Relaxed structures from a DFT study of the aqueous cleavage of the Ge-Ge bond of GeH2F-GeH3 (a cluster model of germanium) by HF2⁻; 3 further explicit waters

They can include metastable forms and fragments. Learned potentials proposed many of the starting structures.

The reactants' complex (3 F, 2 Ge, 12 H and 3 O atoms, charge -1, singlet), relaxed in B3LYP-D4 in a continuum of water:
20
pbc="F F F"
F 0.614 4.232 -0.61
Ge -0.073 2.648 0.085
Ge 1.263 1.014 -1.123
F -2.47 -0.851 -0.524
F -1.348 -2.72 -1.206
O 1.15 -2.81 -0.256
O 0.775 -1.364 2.13
O -1.062 0.556 1.175
H 0.225 2.907 1.569
H -1.542 2.844 -0.314
H 2.038 1.736 -2.244
H 2.268 0.342 -0.172
H 0.358 -0.06 -1.748
H -1.903 -1.8 -0.874
H 0.241 -2.781 -0.641
H 0.94 -1.889 1.315
H -1.625 0.041 0.536
H 0.146 -0.67 1.837
H 1.67 -2.214 -0.815
H -1.665 0.842 1.878

The products' complex (3 F, 2 Ge, 12 H and 3 O atoms, charge -1, singlet), relaxed in B3LYP-D4 in a continuum of water:
20
pbc="F F F"
F -2.659 2.65 -1.502
Ge -1.615 2.073 -0.044
Ge 0.009 -1.255 -2.146
F -2.283 0.417 -0.252
F -0.581 1.3 1.465
O 2.16 1.3 1.294
O -0.402 -1.365 1.738
O 2.28 -1.539 1.137
H -2.383 2.924 0.963
H -0.3 2.328 -0.772
H -0.977 -0.535 -3.082
H 1.026 -2.045 -2.994
H -0.759 -2.238 -1.244
H 1.184 1.369 1.35
H 0.756 -0.226 -1.287
H 2.315 0.334 1.219
H -0.537 -0.394 1.624
H -0.886 -1.765 0.999
H 2.342 -1.776 0.199
H 1.31 -1.557 1.334

An intermediate (3 F, 2 Ge, 12 H and 3 O atoms, charge -1, singlet), relaxed in B3LYP-D4 in a continuum of water:
20
pbc="F F F"
F -1.846 2.799 -2.548
Ge -0.504 1.856 -1.617
Ge -1.964 0.544 -0.179
F 0.72 -1.76 2.765
F 0.881 -3.154 0.965
O 1.223 -1.859 -1.326
O 0.944 0.813 2.158
O 1.356 0.771 -0.557
H 0.138 1.209 -2.852
H 0.206 3.094 -1.054
H -3.384 0.513 -0.78
H -2.041 1.187 1.221
H -1.45 -0.899 -0.031
H 0.799 -2.46 1.865
H 1.072 -2.369 -0.492
H 0.391 -1.936 -1.818
H 0.838 -0.139 2.407
H 0.058 1.195 2.262
H 1.235 0.782 0.426
H 1.33 -0.185 -0.814

An intermediate (3 F, 2 Ge, 12 H and 3 O atoms, charge -1, singlet), relaxed in B3LYP-D4 in a continuum of water:
20
pbc="F F F"
F 1.004 2 1.716
Ge 0.375 0.102 1.947
Ge 1.843 -0.642 0.155
F -0.341 -1.766 2.168
F -0.052 -0.416 -3.398
O -1.405 0.322 -1.531
O -1.929 -1.85 0.058
O -0.291 2.608 -0.506
H 0.879 0.097 3.399
H -1.062 0.586 1.705
H 3.203 -1.071 0.751
H 1.253 -1.855 -0.591
H 2.111 0.483 -0.864
H -0.604 -0.11 -2.602
H -1.538 -0.41 -0.876
H -0.986 1.091 -1.066
H -1.342 -1.906 0.855
H -1.709 -2.63 -0.472
H 0.351 2.913 -1.165
H 0.24 2.452 0.317

An intermediate (3 F, 2 Ge, 12 H and 3 O atoms, charge -1, singlet), relaxed in B3LYP-D4 in a continuum of water:
20
pbc="F F F"
F -0.341 1.8 0.833
Ge -0.621 2.209 -0.905
Ge 2.476 -1.16 -0.887
F -0.603 -1.904 2.493
F -0.274 3.994 -0.56
O 1.047 -0.263 1.96
O -0.99 0.082 -1.175
O -2.48 -1.141 0.672
H -2.102 2.368 -1.207
H 0.59 1.964 -1.791
H 3.186 -2.47 -1.464
H 3.263 -0.143 -1.836
H 1.217 -1.281 -1.886
H 0.135 -1.194 2.262
H 1.593 -0.59 1.177
H 0.563 0.511 1.597
H -1.542 -0.377 -0.476
H -0.174 -0.451 -1.29
H -1.87 -1.445 1.381
H -3.073 -0.508 1.105

An intermediate (3 F, 2 Ge, 12 H and 3 O atoms, charge -1, singlet), relaxed in B3LYP-D4 in a continuum of water:
20
pbc="F F F"
F 2.904 1.639 -1.969
Ge 2.084 -0.028 -1.693
Ge 0.317 0.182 2.532
F 0.528 0.68 -2.294
F 1.048 -1.72 -1.489
O -2.696 -0.614 -0.499
O -1.299 1.709 -0.495
O -0.647 -1.921 0.337
H 2.896 -0.724 -2.778
H 2.225 0.031 -0.177
H 0.031 1.664 1.996
H -0.302 0.424 3.979
H 1.83 0.459 2.938
H -3.418 -0.594 0.149
H -2.292 0.295 -0.48
H -1.502 -1.455 0.003
H -0.615 1.425 -1.135
H -0.841 1.704 0.367
H -0.295 -1.304 1.12
H 0.045 -1.851 -0.414
